Relaxed crystal structures

BrF (Cmc21), relaxed in r2SCAN+rVV10:
{"group": "Cmc2_1", "cell": {"a": 4.035, "b": 6.373, "c": 6.955}, "sites": [["Br", "4a", 0, 0.0118, 0.026], ["F", "4a", 0, 0.1642, 0.2596]]}

BrF5 (I4), relaxed in r2SCAN:
{"group": "I4", "cell": {"a": 6.054, "c": 4.94}, "sites": [["Br", "2a", 0, 0, 0], ["F", "2a", 0, 0, 0.35], ["F", "8c", 0.2774, 0.0971, 0.0349]]}
